Relaxed point defects in Li2CdSnS4 (Pmn21)

Each is one defect in a periodic cell, named by the atoms that it adds and removes. Nearby atoms may have rearranged, and its site needn't be the most stable one. Unless it was free, the lattice is the bulk crystal's, which may come from another functional.

One S vacancy (Cd6Li12S23Sn6, charge +2), loosely relaxed in r2SCAN:
47
Lattice="0 6.9859 -6.5371 8.0007 0 -6.5371 -8.0007 -6.9859 -6.5371" pbc="T T T"
S 0.021 -1.087 -17.203
S -2.004 -2.311 -13.953
S 2.064 -2.306 -13.943
S 5.836 4.525 -13.938
S -3.875 1.073 -13.849
S 3.91 1.12 -13.789
S 0.017 -5.793 -13.747
Li -2.13 -4.625 -13.208
Sn -3.948 -1.19 -13.053
Li -2.233 2.506 -12.918
Li 2.195 2.487 -12.903
Cd 0.023 -1.62 -12.727
Sn 0.009 -5.766 -10.961
S -1.976 -4.526 -10.708
S 2.017 -4.545 -10.736
S -3.966 -1.311 -10.66
S 4.023 5.653 -10.663
S 3.963 -1.278 -10.619
S -1.935 2.354 -10.584
S 1.891 2.366 -10.57
S 6.056 2.376 -10.509
S 0 -1.095 -10.33
Cd -3.987 -5.948 -9.866
Li 6.052 4.727 -9.851
Li -6.001 -2.242 -9.846
Cd -3.979 1.051 -9.796
Li 2.018 4.675 -9.803
Li -1.987 -2.267 -9.691
Li 1.991 -2.282 -9.704
Cd 3.961 1.105 -9.748
Sn -0.019 1.229 -9.687
S 2.197 4.543 -7.389
S -2.075 -2.283 -7.283
S 1.996 -2.335 -7.302
S -0.039 1.361 -7.293
S 3.941 1.073 -7.207
Li -5.828 -4.645 -6.706
Cd 0.004 5.579 -6.737
Sn 3.981 -1.218 -6.521
Sn -4.034 -1.145 -6.467
Li -2.091 2.286 -6.455
Cd -0.009 -1.02 -6.424
Li 2.004 2.303 -6.431
S 1.924 2.388 -3.96
S 0.002 -1.082 -3.85
Li -2.023 -2.309 -3.28
Sn -0.011 1.212 -3.2

One S vacancy (Cd6Li12S23Sn6, charge -2), loosely relaxed in r2SCAN:
47
Lattice="0 6.9859 -6.5371 8.0007 0 -6.5371 -8.0007 -6.9859 -6.5371" pbc="T T T"
S 1.918 2.121 -17.167
S 0.072 -1.207 -17.078
Sn 0.085 1.012 -15.875
S 0.104 -5.695 -13.965
S -2.019 -2.359 -13.885
S 1.905 -2.293 -13.855
S 5.97 4.672 -13.942
S 3.828 1.244 -13.758
S -3.768 1.141 -13.746
Cd -0.091 -0.71 -13.481
Sn -3.914 -1.156 -13.016
Li -1.875 -4.698 -12.925
Li 2.061 2.611 -12.922
S 0.019 -0.903 -10.851
S 6.108 2.284 -10.676
S -1.89 2.434 -10.672
S 4.098 5.662 -10.656
S -3.831 -1.339 -10.613
S -1.754 -4.723 -10.462
S 3.805 -1.255 -10.525
S 2.004 2.473 -10.531
Li 6.077 4.63 -9.851
Cd -3.863 -5.962 -9.825
Li 1.692 -2.575 -9.754
Li -5.935 -2.329 -9.816
Cd -3.944 1.088 -9.817
Sn 0.04 1.257 -9.84
Li -1.704 -2.4 -9.68
Li 2.108 4.789 -9.732
Cd 4.055 1.144 -9.618
S 0.517 -3.35 -7.741
S 0.066 1.21 -7.426
S -2.372 -2.073 -7.306
S 2.129 4.709 -7.309
S 4.144 1.124 -7.127
Li -1.697 -4.288 -6.678
Sn 3.731 -1.345 -6.642
Cd -0.01 -1.213 -6.584
Li 2.134 2.327 -6.565
Li -1.992 2.37 -6.617
Li -5.889 -4.694 -6.535
Cd -0.047 5.89 -6.489
Sn -4.272 -1.033 -6.396
S 2.025 2.319 -4.082
S 0.065 -1.11 -4.021
Li -2.017 -2.233 -3.268
Sn 0.07 1.181 -3.283

One S vacancy (Cd6Li12S23Sn6, charge +1, atomic moments summing to 0.7 μB), loosely relaxed in r2SCAN:
47
Lattice="0 6.9859 -6.5371 8.0007 0 -6.5371 -8.0007 -6.9859 -6.5371" pbc="T T T"
S 0.026 -1.121 -17.053
S -2.049 -2.357 -13.939
S 2.085 -2.345 -13.93
S 5.867 4.567 -13.948
S -3.919 1.064 -13.836
S 3.92 1.102 -13.795
S 0 -5.768 -13.605
Sn -3.979 -1.199 -13.054
Li -2.147 -4.63 -13.044
Li -2.257 2.494 -12.95
Li 2.224 2.494 -12.922
Cd 0.009 -1.68 -12.762
Sn 0.014 -5.767 -11
S -3.98 -1.288 -10.661
S 4.023 5.675 -10.666
S -1.996 -4.514 -10.555
S 2.024 -4.499 -10.6
S 3.979 -1.27 -10.616
S -1.923 2.35 -10.613
S 1.918 2.361 -10.591
S 6.05 2.389 -10.646
S 0.001 -1.103 -10.366
Cd -4.028 -5.905 -9.873
Li -5.992 -2.31 -9.858
Li 6.039 4.684 -9.861
Cd -4.003 1.086 -9.811
Cd 4.034 1.137 -9.787
Li 1.991 4.695 -9.838
Li -2.006 -2.263 -9.713
Li 2.005 -2.266 -9.709
Sn 0.001 1.224 -9.734
S 2.151 4.578 -7.406
S -2.083 -2.295 -7.31
S 2.028 -2.328 -7.32
S -0.03 1.344 -7.35
S 3.967 1.083 -7.24
Li -5.837 -4.652 -6.564
Cd 0.001 5.602 -6.567
Sn -4.024 -1.157 -6.465
Sn 3.999 -1.195 -6.522
Cd -0.006 -1.032 -6.46
Li -2.081 2.299 -6.526
Li 2.015 2.307 -6.496
S 1.927 2.376 -4.079
S -0.004 -1.108 -3.943
Li -1.986 -2.304 -3.301
Sn -0.02 1.208 -3.182

One Cd vacancy (Cd5Li12S24Sn6, charge -1, atomic moments summing to 0.6 μB), loosely relaxed in r2SCAN:
47
Lattice="0 6.9859 -6.5371 8.0007 0 -6.5371 -8.0007 -6.9859 -6.5371" pbc="T T T"
S -0.012 -1.084 -17.042
Sn -0.02 1.189 -16.238
S -0.02 -5.676 -13.932
S 2.094 -2.399 -13.862
S -2.085 -2.343 -13.911
S -0.043 1.23 -13.867
S 5.937 4.644 -13.88
S -4.049 1.102 -13.757
S 4.024 1.069 -13.775
Li -2.013 -4.604 -13.066
Sn -3.976 -1.204 -13.065
Li 1.984 2.234 -13.079
Li -2.016 2.286 -13.064
S -4.02 -1.311 -10.653
S 4.049 -1.301 -10.656
S 3.998 5.71 -10.655
S -1.936 -4.637 -10.621
S 1.91 -4.638 -10.583
S 0.043 -1.085 -10.579
S -1.93 2.36 -10.596
S 1.925 2.377 -10.62
S 6.069 2.371 -10.633
Li -1.941 -2.291 -9.866
Cd -3.999 -5.86 -9.77
Li 1.983 -2.287 -9.845
Cd -4.006 1.087 -9.803
Sn 0.008 1.141 -9.808
Cd 3.993 1.099 -9.835
Li 1.99 4.674 -9.789
Li 6.016 4.694 -9.763
Li -6.036 -2.29 -9.732
S -2.029 -2.366 -7.382
S 2.087 -2.375 -7.36
S 0.017 1.314 -7.385
S 2.042 4.655 -7.351
S 4.003 1.105 -7.26
Cd 0.014 -1.09 -6.567
Li -6.013 -4.639 -6.496
Sn -4.009 -1.24 -6.538
Sn 3.996 -1.181 -6.521
Li -2.011 2.314 -6.548
Li 2.02 2.347 -6.545
Cd -0.002 5.922 -6.499
S 1.923 2.378 -4.086
S 0.015 -1.083 -3.991
Li -1.955 -2.323 -3.258
Sn -0.001 1.203 -3.254

One Sn vacancy (Cd6Li12S24Sn5, charge -4), loosely relaxed in r2SCAN:
47
Lattice="0 6.9859 -6.5371 8.0007 0 -6.5371 -8.0007 -6.9859 -6.5371" pbc="T T T"
S 0.044 -1.228 -16.831
S -0.013 -5.702 -13.961
S -2.122 -2.413 -13.96
S 5.993 4.724 -13.87
S -4.018 1.069 -13.822
S 3.991 1.085 -13.789
Cd -0.009 -1.25 -13.096
Sn -3.985 -1.195 -13.045
S -0.031 1.24 -13
Li 2.051 2.337 -12.966
Li -2.021 -4.65 -12.914
Li -2.131 2.331 -12.892
S 1.798 -4.558 -10.669
S -3.943 -1.246 -10.653
S 6.086 2.29 -10.73
S -1.871 -4.573 -10.639
S 3.992 -1.254 -10.639
S 4.008 5.677 -10.638
S 0.025 -1.23 -10.454
S 2.063 2.509 -10.523
Sn -0.021 1.184 -10.402
S -2.105 2.449 -10.448
Cd -3.74 -5.807 -9.878
Li -6.013 -2.383 -9.949
Cd -4.334 1.187 -9.889
Li 6.109 4.635 -9.908
Li 2.024 -2.451 -9.84
Li -1.991 -2.444 -9.824
Cd 4.031 1.126 -9.788
Li 1.968 4.771 -9.752
S 0.033 1.301 -7.712
S -5.876 -2.389 -7.424
S -2.074 -2.366 -7.31
S 2.102 -2.358 -7.345
S 2.03 4.699 -7.325
S 4.006 1.094 -7.237
Cd 0.007 -0.966 -6.71
Li -1.923 2.291 -6.746
Li 1.929 2.305 -6.648
Sn -4.011 -1.19 -6.518
Sn 4.019 -1.193 -6.493
Li -5.977 -4.667 -6.414
Cd 0.032 5.996 -6.125
S 1.975 2.231 -4.165
S -0.01 -1.097 -4.088
Sn 0.03 1.179 -3.277
Li -1.975 -2.261 -3.243

One Sn vacancy (Cd6Li12S24Sn5, charge -3, atomic moments summing to 0.6 μB), relaxed in r2SCAN:
47
Lattice="0 6.9859 -6.5371 8.0007 0 -6.5371 -8.0007 -6.9859 -6.5371" pbc="T T T"
S 0.144 -1.04 -16.925
S -0.024 -5.726 -13.994
S -2.09 -2.396 -13.976
S 2.096 -2.432 -13.907
S 5.988 4.691 -13.884
S -4.019 1.078 -13.822
S 3.968 1.067 -13.777
Sn -3.971 -1.198 -13.068
Li -1.997 -4.657 -12.975
Cd -0.015 -1.266 -13.009
S -0.031 1.222 -12.962
Li -2.112 2.317 -12.906
Li 2.046 2.318 -12.922
S -1.842 -4.518 -10.665
S -3.939 -1.271 -10.668
S 6.098 2.345 -10.711
S 1.693 -4.701 -10.647
S 3.937 -1.29 -10.624
S 4.046 5.712 -10.64
S -2.155 2.445 -10.462
S 2.057 2.502 -10.497
S 0 -1.227 -10.397
Sn -0.035 1.197 -10.359
Cd -3.733 -5.781 -9.884
Li -6.001 -2.343 -9.901
Cd -4.294 1.134 -9.859
Li 6.177 4.755 -9.905
Li 1.942 -2.489 -9.769
Li -2.001 -2.399 -9.771
Cd 4.044 1.122 -9.799
Li 1.989 4.783 -9.79
S 0.011 1.316 -7.707
S 2.068 4.674 -7.365
S -2.086 -2.371 -7.299
S 2.108 -2.376 -7.316
S 4.016 1.092 -7.243
Cd 0.005 -0.967 -6.735
Li -1.947 2.281 -6.713
Li 1.941 2.301 -6.664
Li -6.026 -4.749 -6.465
Sn -4.028 -1.209 -6.506
Sn 4.035 -1.19 -6.498
Cd 0.048 5.931 -6.261
S 1.986 2.292 -4.16
S -0.005 -1.078 -4.109
Li -1.984 -2.251 -3.262
Sn 0.04 1.194 -3.309

One interstitial S atom (Cd6Li12S25Sn6, charge -2), loosely relaxed in r2SCAN:
49
Lattice="0 6.9859 -6.5371 8.0007 0 -6.5371 -8.0007 -6.9859 -6.5371" pbc="T T T"
S -0.145 -1.18 -17.063
Sn -0.148 1.073 -16.177
S 1.989 -2.167 -14.083
S 5.943 4.614 -14.002
S 0.063 -5.676 -13.918
S -2.076 -2.435 -13.865
S -4.047 0.975 -13.903
S -0.211 1.299 -13.784
S 3.979 1.027 -13.749
Sn -4.015 -1.241 -13.077
Li 1.985 2.243 -13.098
Li -1.938 -4.706 -12.972
Cd -0.007 -1.101 -13.011
Li -2.237 2.511 -12.987
S -3.977 -1.352 -10.689
S 6.18 2.525 -10.69
S 3.945 5.608 -10.732
S -2.005 -4.672 -10.567
S 1.881 2.5 -10.622
S 1.745 -4.851 -10.514
S 0.271 -1.267 -10.492
S 4.07 -0.684 -10.471
S -1.768 2.085 -10.528
Li 2.417 -2.457 -10.005
Cd -4.056 -5.976 -9.887
Li -6.068 -2.281 -9.911
Li -1.875 -2.302 -9.888
Li 1.888 4.732 -9.772
Sn 0.179 1.023 -9.724
Cd -4.018 1.056 -9.742
Cd 4.041 1.606 -9.683
Li 5.951 4.691 -9.741
S -1.981 -2.184 -7.511
S 2.111 -2.393 -7.45
S 0.134 1.255 -7.318
S 2.028 4.581 -7.338
S 4.057 1.139 -7.127
Sn 4.016 -1.221 -6.616
Li -2.016 2.246 -6.635
Li -5.83 -4.451 -6.453
Cd 0.062 -1.152 -6.523
Li 2.06 2.311 -6.474
Cd -0.046 5.9 -6.539
Sn -3.998 -1.337 -6.331
S -4.012 -3.492 -5.137
S 1.906 2.336 -4.078
S -0.093 -1.1 -3.96
Li -2.284 -2.443 -3.502
Sn -0.04 1.194 -3.247

One interstitial S atom (Cd6Li12S25Sn6, charge -1, atomic moments summing to 0.7 μB), loosely relaxed in r2SCAN:
49
Lattice="0 6.9859 -6.5371 8.0007 0 -6.5371 -8.0007 -6.9859 -6.5371" pbc="T T T"
S -0.148 -1.212 -17.064
Sn -0.174 1.041 -16.209
S 1.985 -2.19 -14.1
S 5.932 4.613 -13.965
S 0.034 -5.672 -13.915
S -2.093 -2.38 -13.868
S -4.063 1.089 -13.792
S 3.977 1.089 -13.795
S -0.202 1.306 -13.82
Sn -4.019 -1.182 -13.056
Li 1.96 2.257 -13.119
Li -1.974 -4.679 -13.005
Cd -0.018 -1.079 -13.025
Li -2.183 2.541 -12.945
S -3.971 -1.333 -10.672
S 6.146 2.429 -10.686
S 3.955 5.644 -10.674
S -2.014 -4.685 -10.593
S 4.123 -0.868 -10.62
S 1.94 2.41 -10.636
S 1.73 -4.859 -10.519
S 0.246 -1.261 -10.506
S -1.75 2.117 -10.526
Li 2.286 -2.467 -9.919
Li -6.063 -2.29 -9.941
Li -1.879 -2.327 -9.92
Cd -4.056 -5.932 -9.797
Cd -4.012 1.077 -9.787
Li 5.942 4.64 -9.754
Li 1.932 4.676 -9.779
Sn 0.182 1.018 -9.729
Cd 4.051 1.462 -9.676
S -1.982 -2.21 -7.529
S 2.103 -2.383 -7.414
S 0.127 1.262 -7.332
S 2.048 4.624 -7.339
S 4.043 1.105 -7.16
Li -1.997 2.259 -6.635
Sn -3.999 -1.263 -6.534
Sn 4.012 -1.23 -6.55
Cd 0.053 -1.129 -6.507
Li 2.065 2.33 -6.493
Cd -0.041 5.902 -6.536
Li -5.957 -4.448 -6.445
S -4.036 -3.348 -5.023
S 1.912 2.335 -4.085
S -0.04 -1.122 -3.952
Li -2.095 -2.443 -3.397
Sn -0.012 1.175 -3.241

One interstitial Cd atom (Cd7Li12S24Sn6, charge +2), loosely relaxed in r2SCAN:
49
Lattice="0 6.9859 -6.5371 8.0007 0 -6.5371 -8.0007 -6.9859 -6.5371" pbc="T T T"
S 0.068 -1.068 -17.086
Sn 0.009 1.195 -16.299
Cd 3.984 3.525 -15.493
S -2.04 -2.397 -13.977
S 5.872 4.641 -13.954
S -0.021 -5.736 -13.948
S 4.002 1.052 -13.859
S -0.019 1.34 -13.908
S 2.011 -2.369 -13.834
S -4.026 1.033 -13.742
Sn -3.997 -1.292 -13.16
Li -1.982 -4.655 -13.082
Cd -0.074 -1.059 -13.111
Li 1.999 2.268 -13.054
Li -2.083 2.28 -13.049
S -4.034 -1.579 -10.756
S 1.895 2.353 -10.656
S -1.881 -4.629 -10.645
S 3.973 -1.263 -10.628
S 6.077 2.315 -10.638
S 4.078 5.709 -10.623
S 2.033 -4.622 -10.547
S -0.221 -0.972 -10.549
S -2.074 2.42 -10.542
Li 1.737 -2.094 -9.982
Cd -4.005 0.698 -9.935
Li 2.068 4.649 -9.862
Li 6.105 4.643 -9.867
Cd -3.964 -5.846 -9.763
Li -2.012 -2.387 -9.776
Sn -0.045 1.275 -9.755
Li -6.064 -2.366 -9.741
Cd 3.989 1.186 -9.739
S 2.067 4.55 -7.455
S 2.145 -2.338 -7.41
S 0.007 1.325 -7.369
S -2.102 -2.409 -7.341
S 3.988 1.17 -7.208
Cd -0.089 -1.069 -6.612
Cd 0.139 5.888 -6.553
Li -5.999 -4.705 -6.533
Sn -4.035 -1.243 -6.538
Li -2.011 2.286 -6.49
Li 2.006 2.341 -6.475
Sn 4.02 -1.073 -6.444
S 0.172 -1.07 -4.09
S 1.961 2.38 -4.063
Li -1.788 -2.08 -3.406
Sn 0.045 1.193 -3.274

One interstitial Cd atom (Cd7Li12S24Sn6, charge +1, atomic moments summing to 0.6 μB), relaxed in r2SCAN:
49
Lattice="0 6.9859 -6.5371 8.0007 0 -6.5371 -8.0007 -6.9859 -6.5371" pbc="T T T"
S 0.033 -1.102 -17.066
Sn -0.015 1.176 -16.317
Cd 3.989 3.495 -15.367
S -2.042 -2.398 -13.977
S 3.999 1.255 -14.002
S 0.001 -5.689 -13.939
S 2.058 -2.375 -13.879
S -0.015 1.305 -13.924
S 5.925 4.712 -13.862
S -4.018 1.048 -13.736
Sn -3.99 -1.279 -13.158
Li -1.984 -4.649 -13.068
Cd -0.01 -1.108 -13.136
Li -2.043 2.319 -13.101
Li 1.989 2.316 -13.079
S -4.026 -1.516 -10.757
S 1.965 2.28 -10.656
S -1.926 -4.643 -10.635
S 1.936 -4.628 -10.616
S -0.169 -1.033 -10.569
S 6.038 2.26 -10.644
S -1.963 2.415 -10.628
S 4.05 5.712 -10.585
S 3.984 -1.445 -10.51
Cd -3.993 0.816 -10.044
Li 1.742 -2.192 -9.915
Li 2.051 4.601 -9.865
Li 6.067 4.602 -9.869
Cd -4.004 -5.839 -9.753
Li -6.05 -2.352 -9.753
Li -2.007 -2.38 -9.781
Sn -0.015 1.226 -9.805
Cd 4.001 1.009 -9.731
S -2.1 -2.382 -7.374
S -0.009 1.339 -7.408
S 2.061 4.58 -7.445
S 2.082 -2.268 -7.323
S 3.994 1.178 -7.195
Li -5.99 -4.662 -6.55
Cd -0.128 -1.045 -6.582
Sn -4.02 -1.135 -6.499
Li -2.015 2.327 -6.525
Li 1.987 2.34 -6.513
Cd 0.125 5.927 -6.528
Sn 4.006 -1.064 -6.409
S 1.935 2.382 -4.088
S 0.149 -1.073 -4.046
Li -1.774 -2.164 -3.346
Sn 0.026 1.194 -3.265

One interstitial Sn atom (Cd6Li12S24Sn7, charge +4), loosely relaxed in r2SCAN:
49
Lattice="0 6.9859 -6.5371 8.0007 0 -6.5371 -8.0007 -6.9859 -6.5371" pbc="T T T"
S 0.102 -0.922 -17.286
S 2.002 2.093 -17.277
Sn -0.084 1.27 -16.185
S -1.671 -2.526 -14.003
S 2.082 -2.086 -14.004
S 5.624 4.343 -14
S 0.155 -5.846 -13.828
S -4.092 0.93 -13.751
S -0.09 1.394 -13.834
S 3.977 1.207 -13.667
Sn -3.537 -1.394 -13.247
Li -2.14 2.371 -13.017
Li -1.917 -4.805 -12.945
Cd 0.146 -0.944 -12.902
Li 1.974 2.369 -12.909
Sn -6.087 -0.017 -12.196
S -4.096 -1.116 -10.855
S 3.918 -1.296 -10.614
S -1.805 2.358 -10.643
S 4.117 5.654 -10.594
S -1.94 -4.524 -10.547
S 6.117 2.295 -10.506
S 2 2.363 -10.478
S -0.093 -1.091 -10.419
Li 6.159 4.598 -9.983
Cd -3.969 -5.913 -9.902
Li -6.02 -2.32 -9.803
Li 2.098 4.665 -9.796
Li 1.932 -2.125 -9.673
Cd 4.024 1.048 -9.686
Sn 0.074 1.199 -9.674
Li -2.025 -2.277 -9.619
Cd -3.701 1.21 -9.571
Cd -0.395 5.645 -7.739
S 1.993 -2.371 -7.276
S 0.028 1.3 -7.273
S -2.13 -2.334 -7.249
S 4.101 1.062 -7.141
S 2.142 4.812 -7.131
Li -6.159 -4.155 -6.565
Sn 3.934 -1.229 -6.466
Cd -0.049 -1.12 -6.536
Li 2.066 2.262 -6.513
Sn -3.994 -1.074 -6.449
Li -1.978 2.217 -6.389
S 2.027 2.423 -4.073
S 0.056 -1.109 -3.829
Li -2.128 -2.386 -3.415
Sn 0.128 1.242 -3.314

One interstitial Sn atom (Cd6Li12S24Sn7, charge +2), relaxed in r2SCAN:
49
Lattice="0 6.9859 -6.5371 8.0007 0 -6.5371 -8.0007 -6.9859 -6.5371" pbc="T T T"
S 0.05 -1.113 -17.074
Sn -0.036 1.153 -16.313
Sn 4 3.475 -15.39
S -2.035 -2.412 -13.992
S -0.008 -5.678 -13.924
S 3.996 1.109 -13.897
S -0.023 1.314 -13.924
S 5.922 4.74 -13.904
S 2.035 -2.366 -13.845
S -4.022 1.019 -13.724
Sn -3.987 -1.314 -13.165
Li -1.99 -4.644 -13.056
Cd -0.064 -1.083 -13.121
Li -2.063 2.284 -13.105
Li 1.952 2.301 -13.049
S -4.018 -1.611 -10.761
S 1.934 2.327 -10.661
S 1.957 -4.686 -10.605
S -1.923 -4.642 -10.626
S 3.982 -1.321 -10.621
S -0.199 -1.018 -10.56
S 6.065 2.293 -10.644
S -2 2.368 -10.622
S 4.069 5.709 -10.601
Li 1.712 -2.168 -9.982
Cd -4.013 0.694 -10.047
Li 2.067 4.627 -9.862
Li 6.084 4.616 -9.88
Li -1.996 -2.401 -9.757
Sn -0.013 1.234 -9.793
Cd -4.002 -5.845 -9.741
Li -6.055 -2.368 -9.742
Cd 4.001 1.143 -9.735
S 2.057 4.566 -7.457
S -0.01 1.371 -7.406
S -2.082 -2.375 -7.329
S 2.074 -2.244 -7.346
S 3.982 1.203 -7.209
Cd -0.111 -0.985 -6.558
Li -5.981 -4.693 -6.549
Sn -4.025 -1.218 -6.54
Li -1.984 2.329 -6.484
Li 1.987 2.357 -6.487
Cd 0.169 5.947 -6.526
Sn 4.004 -1.024 -6.414
S 1.947 2.386 -4.07
S 0.183 -1.05 -4.048
Li -1.741 -2.123 -3.429
Sn 0.04 1.211 -3.246

One interstitial Sn atom (Cd6Li12S24Sn7, charge +3, atomic moments summing to 0.7 μB), loosely relaxed in r2SCAN:
49
Lattice="0 6.9859 -6.5371 8.0007 0 -6.5371 -8.0007 -6.9859 -6.5371" pbc="T T T"
S 0.078 -1.07 -17.08
Sn -0.03 1.182 -16.28
Sn 3.985 3.505 -15.432
S -2.031 -2.416 -14.003
S 5.848 4.667 -13.981
S -0.035 -5.715 -13.935
S 4.008 1.111 -13.91
S -0.033 1.352 -13.897
S 1.997 -2.346 -13.829
S -4.04 1.01 -13.723
Sn -3.986 -1.324 -13.179
Li -1.989 -4.642 -13.058
Cd -0.105 -1.049 -13.119
Li -2.106 2.286 -13.089
Li 1.973 2.262 -13.036
S -4.04 -1.649 -10.78
S 1.919 2.328 -10.658
S -1.897 -4.631 -10.63
S 3.967 -1.311 -10.599
S -0.269 -0.961 -10.559
S 6.076 2.273 -10.642
S 4.102 5.697 -10.602
S 2.033 -4.636 -10.536
S -2.079 2.417 -10.547
Li 1.674 -2.108 -10.065
Cd -4 0.623 -10.017
Li 2.095 4.619 -9.863
Li 6.123 4.605 -9.88
Li -2.018 -2.4 -9.765
Sn -0.023 1.268 -9.754
Cd -3.977 -5.851 -9.741
Li -6.068 -2.373 -9.733
Cd 4.001 1.181 -9.706
S 2.069 4.533 -7.473
S 2.148 -2.311 -7.409
S 0.015 1.36 -7.373
S -2.102 -2.382 -7.334
S 3.981 1.195 -7.188
Li -5.995 -4.692 -6.56
Cd -0.14 -0.998 -6.576
Sn -4.046 -1.231 -6.549
Li -1.985 2.29 -6.472
Cd 0.253 5.951 -6.522
Sn 4.016 -1.025 -6.398
Li 2.001 2.358 -6.449
S 0.231 -1.066 -4.088
S 1.965 2.385 -4.045
Li -1.736 -2.07 -3.492
Sn 0.059 1.192 -3.26

One interstitial Sn atom (Cd6Li12S24Sn7, charge +1, atomic moments summing to 0.7 μB), loosely relaxed in r2SCAN:
49
Lattice="0 6.9859 -6.5371 8.0007 0 -6.5371 -8.0007 -6.9859 -6.5371" pbc="T T T"
S 0.041 -1.13 -17.073
Sn -0.037 1.138 -16.302
Sn 3.984 3.492 -15.401
S -2.06 -2.417 -13.985
S -0.016 -5.691 -13.924
S 1.993 -2.499 -13.857
S -0.013 1.244 -13.912
S 4.002 1.321 -13.949
S 5.939 4.758 -13.893
S -4.027 1.01 -13.715
Sn -3.993 -1.313 -13.133
Cd -0.012 -1.166 -13.136
Li -2.032 2.246 -13.085
Li 1.94 2.348 -13.07
Li -1.986 -4.644 -13.049
S -4.015 -1.611 -10.732
S 6.084 2.344 -10.654
S 1.918 2.379 -10.661
S -1.928 -4.663 -10.626
S 1.948 -4.696 -10.573
S 3.991 -1.219 -10.57
S -0.164 -1.04 -10.57
S -1.987 2.349 -10.612
S 4.052 5.72 -10.62
Li 1.787 -2.145 -10.021
Cd -3.993 0.689 -9.974
Li 6.066 4.641 -9.868
Li 2.044 4.66 -9.851
Sn 0 1.22 -9.809
Cd 4 1.186 -9.771
Cd -4.009 -5.85 -9.732
Li -6.072 -2.396 -9.72
Li -1.961 -2.42 -9.738
S 2.068 -2.207 -7.351
S -0.005 1.343 -7.415
S 2.054 4.57 -7.442
S -2.01 -2.489 -7.343
S 3.994 1.226 -7.218
Sn -4.019 -1.203 -6.581
Cd -0.15 -1.027 -6.567
Li -5.997 -4.729 -6.508
Li 1.979 2.34 -6.505
Li -1.974 2.364 -6.515
Cd 0.142 5.936 -6.524
Sn 4.008 -1.011 -6.441
S 1.945 2.368 -4.088
S 0.146 -1.042 -4.038
Li -1.805 -2.111 -3.451
Sn 0.025 1.22 -3.249

S in place of one Li atom (Cd6Li11S25Sn6, charge +1), loosely relaxed in r2SCAN:
48
Lattice="0 6.9859 -6.5371 8.0007 0 -6.5371 -8.0007 -6.9859 -6.5371" pbc="T T T"
S 0.011 -1.041 -16.96
Sn 0.009 1.259 -16.222
S -4.184 0.845 -14.016
S -1.989 -2.397 -13.853
S 2.03 -2.198 -13.857
S 5.944 4.556 -13.915
S -0.219 1.359 -13.836
S 3.969 1.204 -13.701
Li 1.903 2.335 -13.073
Li -1.813 -4.685 -13.04
Sn -3.989 -1.435 -12.982
Cd 0.024 -1.011 -12.972
Li -2.187 2.45 -13.018
S 4.031 5.67 -10.655
S -1.877 -4.546 -10.632
S -4.027 -1.224 -10.614
S 4.024 -1.239 -10.606
S -1.976 2.401 -10.609
S 1.908 2.376 -10.609
S 6.084 2.402 -10.566
S -0.048 -1.044 -10.435
S 1.907 -4.465 -10.345
Cd -3.96 -5.846 -10.205
Li -2.022 -2.255 -9.75
Li 1.98 -2.144 -9.761
Cd 3.972 1.133 -9.767
Sn -0.04 1.249 -9.763
Li 2.001 4.67 -9.817
Li -6.01 -2.214 -9.691
Cd -4.03 1.195 -9.705
Li 6.051 4.713 -9.739
S -7.767 -6.055 -7.498
S 2.075 -2.337 -7.352
S 0.004 1.32 -7.354
S 2.096 4.472 -7.364
S -2.159 -2.301 -7.342
S 4.166 1.067 -7.192
S -5.95 -5.459 -6.631
Cd -0.035 -1.116 -6.627
Li 2.09 2.2 -6.581
Sn 4.03 -1.25 -6.529
Sn -4.059 -1.092 -6.474
Li -2.021 2.299 -6.491
Cd 0.021 5.522 -6.356
S 0.038 -1.101 -4.055
S 1.944 2.474 -4.114
Sn 0.05 1.185 -3.467
Li -1.966 -2.279 -3.289

S in place of one Li atom (Cd6Li11S25Sn6, charge +3), loosely relaxed in r2SCAN:
48
Lattice="0 6.9859 -6.5371 8.0007 0 -6.5371 -8.0007 -6.9859 -6.5371" pbc="T T T"
S -0.047 -1.226 -17.005
Sn -0.237 1.042 -16.398
S -0.005 1.462 -14.079
S -2.008 -2.258 -13.863
S 5.902 4.592 -13.945
S 0.151 -5.814 -13.773
S 1.963 -2.125 -13.841
S -4.077 0.961 -13.759
S 3.962 1.171 -13.817
Li -2.029 2.434 -13.096
Li 2.017 2.42 -13.088
Li -2.035 -4.544 -13.045
Sn -4.024 -1.382 -12.955
Cd -0.049 -0.841 -12.976
S 1.875 -4.872 -11.037
S -1.843 2.423 -10.679
S 1.988 2.369 -10.651
S 4.012 5.651 -10.667
S -2.019 -4.61 -10.645
S -4.034 -1.355 -10.575
S 4.026 -1.279 -10.636
S -0.065 -1.02 -10.469
S 6.074 2.364 -10.527
Cd -4.063 -5.955 -9.918
Li 1.97 -2.087 -9.828
Li 2.026 4.64 -9.825
Li -6.036 -2.266 -9.677
Li -1.971 -2.322 -9.743
Cd -3.558 0.937 -9.714
Cd 3.978 1.082 -9.747
Sn 0.072 1.271 -9.744
Li 5.95 4.634 -9.738
S 2.064 -2.309 -7.419
S 2.086 4.528 -7.377
S -2.115 -2.291 -7.344
S 0.004 1.346 -7.339
S 4.1 1.098 -7.21
S -6.106 -4.885 -6.554
Cd -0.002 -1.082 -6.572
Sn 4.002 -1.201 -6.537
Sn -4.004 -1.096 -6.479
Li 2.074 2.244 -6.524
Li -2.036 2.331 -6.498
Cd -0.017 5.485 -6.425
S 0.06 -1.089 -3.956
S 1.956 2.454 -4.018
Sn 0.041 1.199 -3.429
Li -1.962 -2.278 -3.291
